Relaxed surfaces of V5Mn6Ga (Immm)

Miller indices refer to the conventional cell with roughly a = 4.1 Å, b = 5.8 Å, c = 12.2 Å. A slab's termination, or an adsorbate's site, needn't be the most stable one. Unless it was free, the lattice is the bulk crystal's, which may come from another functional.

A (001) slab (2 Ga, 12 Mn and 10 V atoms, net moment 8.5 μB), relaxed in RPBE with the first 12 atoms held:
24
Lattice="4.1073 0 0 0 5.8374 0 0 0 24.9117" pbc="T T F"
Ga 0 2.919 5.736
V 0 0 5.955
Mn 2.054 1.428 6.11
Mn 2.054 4.41 6.11
V 2.054 2.919 8.019
V 2.054 0 8.098
Mn 0 1.437 8.078
Mn 0 4.4 8.078
Mn 2.054 1.485 10.107
V 0 2.919 10.122
Mn 2.054 4.352 10.107
V 0 0 10.207
Ga 2.054 0 12.214
Mn 0 1.523 12.198
V 2.054 2.919 12.208
Mn 0 4.314 12.198
V 0 0 14.217
Mn 2.054 1.481 14.33
V 0 2.919 14.295
Mn 2.054 4.356 14.33
Mn 0 1.447 16.268
Mn 0 4.39 16.268
V 2.054 0 16.378
V 2.054 2.919 16.434

A (001) slab with C added as an adsorbate (1 C, 4 Ga, 24 Mn and 20 V atoms, net moment 16.3 μB), relaxed in RPBE with the first 24 atoms held:
49
Lattice="4.1073 5.8374 0 -4.1073 5.8374 0 0 0 24.9117" pbc="T T F"
Ga 0 2.919 5.736
Ga 0 8.756 5.736
V 0 0 5.955
V 0 5.837 5.955
Mn -2.054 4.41 6.11
Mn 2.054 4.41 6.11
Mn -2.054 7.265 6.11
Mn 2.054 7.265 6.11
V -2.054 2.919 8.019
V 2.054 2.919 8.019
Mn 0 1.437 8.078
Mn 0 4.4 8.078
V -2.054 5.837 8.098
V 2.054 5.837 8.098
Mn 0 7.275 8.078
Mn 0 10.237 8.078
V 0 2.919 10.122
Mn -2.054 4.352 10.107
Mn 2.054 4.352 10.107
Mn -2.054 7.322 10.107
Mn 2.054 7.322 10.107
V 0 8.756 10.122
V 0 0 10.207
V 0 5.837 10.207
Mn 0 1.529 12.198
V -2.05 2.919 12.215
V 2.05 2.919 12.215
Mn 0 4.309 12.198
Ga -2.054 5.837 12.209
Ga 2.054 5.837 12.209
Mn 0 7.367 12.181
Mn 0 10.145 12.181
V 0 5.877 14.173
V 0 11.635 14.173
V 0 2.919 14.318
Mn -2.04 4.357 14.327
Mn 2.04 4.357 14.327
Mn -2.067 7.317 14.327
Mn 2.067 7.317 14.327
V 0 8.756 14.301
Mn 0 1.194 16.203
Mn 0 4.643 16.203
V -2.054 5.837 16.339
V 2.054 5.837 16.339
Mn 0 7.34 16.281
Mn 0 10.173 16.281
V -1.997 2.919 16.401
V 1.997 2.919 16.401
C 0 2.919 16.87

A (001) slab with O added as an adsorbate (4 Ga, 24 Mn, 1 O and 20 V atoms, net moment 17.8 μB), relaxed in RPBE with the first 24 atoms held:
49
Lattice="4.1073 5.8374 0 -4.1073 5.8374 0 0 0 24.9117" pbc="T T F"
Ga 0 2.919 5.736
Ga 0 8.756 5.736
V 0 0 5.955
V 0 5.837 5.955
Mn -2.054 4.41 6.11
Mn 2.054 4.41 6.11
Mn -2.054 7.265 6.11
Mn 2.054 7.265 6.11
V -2.054 2.919 8.019
V 2.054 2.919 8.019
Mn 0 1.437 8.078
Mn 0 4.4 8.078
V -2.054 5.837 8.098
V 2.054 5.837 8.098
Mn 0 7.275 8.078
Mn 0 10.237 8.078
V 0 2.919 10.122
Mn -2.054 4.352 10.107
Mn 2.054 4.352 10.107
Mn -2.054 7.322 10.107
Mn 2.054 7.322 10.107
V 0 8.756 10.122
V 0 0 10.207
V 0 5.837 10.207
Mn -0.001 1.521 12.196
V 2.054 2.919 12.211
Mn 0.001 4.312 12.198
Ga -2.052 5.836 12.217
Ga 2.052 5.835 12.21
Mn -0.001 7.364 12.193
V 2.053 8.752 12.206
Mn 0.002 10.152 12.202
V -4.1 5.837 14.228
V -0.011 5.847 14.219
V -0.009 2.913 14.294
Mn -2.062 4.353 14.343
Mn 2.068 4.361 14.323
Mn -2.052 7.327 14.319
Mn 2.049 7.315 14.315
V 0.005 8.76 14.309
Mn -0.011 1.461 16.245
Mn 0.066 4.394 16.236
Mn -0.008 7.281 16.251
Mn -0.139 10.23 16.321
V 2.052 5.869 16.357
V -2.059 8.733 16.409
V -2.073 2.962 16.495
V -2.08 5.806 16.452
O -2.739 4.397 17.533
